Relaxed structures from a DFT study of these cases:
- Ru in place of one Co atom in the top plane of the ferromagnetic Co(0001) surface
- Ru in place of one Co atom 1.9 Å below the ferromagnetic Co(0001) surface
- Ru in place of one Co atom 4.0 Å below the ferromagnetic Co(0001) surface

They can include metastable forms, forms that only their symmetry keeps from distorting, and reference structures, such as a clean host or a free molecule. Many lattices were held, and may come from another functional. Learned potentials proposed many of the starting structures, and made any amorphous part.

A slab (53 Co and 1 Ru atoms, net moment 85.6 μB), relaxed in rev-vdW-DF2 with the first 18 atoms held:
54
Lattice="7.4199 0 0 -3.7099 6.4258 0 0 0 23.5" pbc="T T F"
Co 0 1.428 5.5
Co 2.473 1.428 5.5
Co 4.947 1.428 5.5
Co -1.237 3.57 5.5
Co 1.237 3.57 5.5
Co 3.71 3.57 5.5
Co -2.473 5.712 5.5
Co 0 5.712 5.5
Co 2.473 5.712 5.5
Co 1.237 0.714 7.497
Co 3.71 0.714 7.497
Co 6.183 0.714 7.497
Co 0 2.856 7.497
Co 2.473 2.856 7.497
Co 4.947 2.856 7.497
Co -1.237 4.998 7.497
Co 1.237 4.998 7.497
Co 3.71 4.998 7.497
Co 0 1.428 9.515
Co 2.474 1.429 9.518
Co 4.947 1.428 9.515
Co -1.237 3.571 9.517
Co 1.238 3.569 9.517
Co 3.709 3.569 9.517
Co -2.472 5.711 9.517
Co -0.001 5.711 9.517
Co 2.473 5.712 9.515
Co 1.237 0.715 11.49
Co 3.71 0.715 11.49
Co 6.183 0.714 11.491
Co 0.002 2.856 11.49
Co 2.473 2.856 11.499
Co 4.945 2.856 11.49
Co -1.237 4.998 11.498
Co 1.238 4.997 11.491
Co 3.709 4.997 11.49
Co 0 1.428 13.516
Co 2.474 1.427 13.527
Co 4.947 1.428 13.516
Co -1.236 3.561 13.513
Co 1.236 3.571 13.527
Co 3.711 3.571 13.527
Co -2.481 5.717 13.514
Co 0.008 5.717 13.514
Co 2.473 5.712 13.516
Co 1.22 0.742 15.476
Co 3.728 0.742 15.475
Co 6.184 0.714 15.464
Co 0.016 2.827 15.475
Co 4.931 2.827 15.475
Co 2.474 2.856 15.481
Co 1.27 4.998 15.475
Co 3.677 4.999 15.475
Ru -1.236 4.998 15.563

A slab (53 Co and 1 Ru atoms, net moment 85.2 μB), relaxed in rev-vdW-DF2 with the first 18 atoms held:
54
Lattice="7.4199 0 0 -3.7099 6.4258 0 0 0 23.5" pbc="T T F"
Co 0 1.428 5.5
Co 2.473 1.428 5.5
Co 4.947 1.428 5.5
Co -1.237 3.57 5.5
Co 1.237 3.57 5.5
Co 3.71 3.57 5.5
Co -2.473 5.712 5.5
Co 0 5.712 5.5
Co 2.473 5.712 5.5
Co 1.237 0.714 7.497
Co 3.71 0.714 7.497
Co 6.183 0.714 7.497
Co 0 2.856 7.497
Co 2.473 2.856 7.497
Co 4.947 2.856 7.497
Co -1.237 4.998 7.497
Co 1.237 4.998 7.497
Co 3.71 4.998 7.497
Co 0 1.428 9.521
Co 2.476 1.43 9.515
Co 4.944 1.43 9.515
Co -1.24 3.571 9.515
Co 1.24 3.571 9.515
Co 3.71 3.57 9.528
Co -2.474 5.708 9.515
Co 0 5.712 9.516
Co 2.474 5.708 9.515
Co 1.253 0.705 11.479
Co 3.71 0.715 11.496
Co 6.167 0.705 11.479
Co 0 2.875 11.479
Co 2.471 2.854 11.503
Co 4.949 2.854 11.503
Co -1.237 4.998 11.496
Co 1.237 4.998 11.496
Co 3.71 5.001 11.503
Co 2.501 1.425 13.541
Co 4.919 1.425 13.54
Co -1.248 3.595 13.54
Co 1.248 3.595 13.54
Co 3.71 3.57 13.533
Co -2.457 5.69 13.541
Co 0 5.712 13.539
Co 2.457 5.69 13.541
Ru 0 1.428 13.55
Co 1.265 0.697 15.539
Co 3.71 0.71 15.494
Co 6.155 0.697 15.539
Co 0 2.888 15.539
Co 2.474 2.856 15.482
Co 4.946 2.856 15.482
Co -1.233 4.999 15.494
Co 1.233 4.999 15.494
Co 3.71 4.996 15.482

A slab (53 Co and 1 Ru atoms, net moment 85 μB), relaxed in rev-vdW-DF2 with the first 18 atoms held:
54
Lattice="7.4199 0 0 -3.7099 6.4258 0 0 0 23.5" pbc="T T F"
Co 0 1.428 5.5
Co 2.473 1.428 5.5
Co 4.947 1.428 5.5
Co -1.237 3.57 5.5
Co 1.237 3.57 5.5
Co 3.71 3.57 5.5
Co -2.473 5.712 5.5
Co 0 5.712 5.5
Co 2.473 5.712 5.5
Co 1.237 0.714 7.497
Co 3.71 0.714 7.497
Co 6.183 0.714 7.497
Co 0 2.856 7.497
Co 2.473 2.856 7.497
Co 4.947 2.856 7.497
Co -1.237 4.998 7.497
Co 1.237 4.998 7.497
Co 3.71 4.998 7.497
Co -0.001 1.428 9.523
Co 2.473 1.428 9.53
Co 4.947 1.428 9.523
Co -1.237 3.55 9.5
Co 1.236 3.57 9.53
Co 3.71 3.57 9.53
Co -2.491 5.722 9.5
Co 0.017 5.722 9.5
Co 2.473 5.713 9.523
Co 1.219 0.737 11.512
Co 3.727 0.737 11.512
Co 6.183 0.714 11.514
Co 0.011 2.83 11.512
Co 4.935 2.83 11.512
Co 2.473 2.856 11.513
Ru -1.237 4.998 11.516
Co 1.265 5.002 11.512
Co 3.681 5.002 11.512
Co 2.473 1.424 13.545
Co 1.233 3.572 13.545
Co 3.713 3.572 13.545
Co 0 1.428 13.557
Co 4.946 1.428 13.557
Co -1.237 3.553 13.578
Co -2.489 5.721 13.578
Co 0.015 5.721 13.578
Co 2.473 5.712 13.557
Co 1.237 0.718 15.506
Co 3.709 0.718 15.506
Co 6.183 0.714 15.503
Co 0.004 2.855 15.506
Co 2.473 2.856 15.482
Co 4.943 2.855 15.506
Co -1.237 4.998 15.507
Co 1.239 4.995 15.506
Co 3.707 4.995 15.506
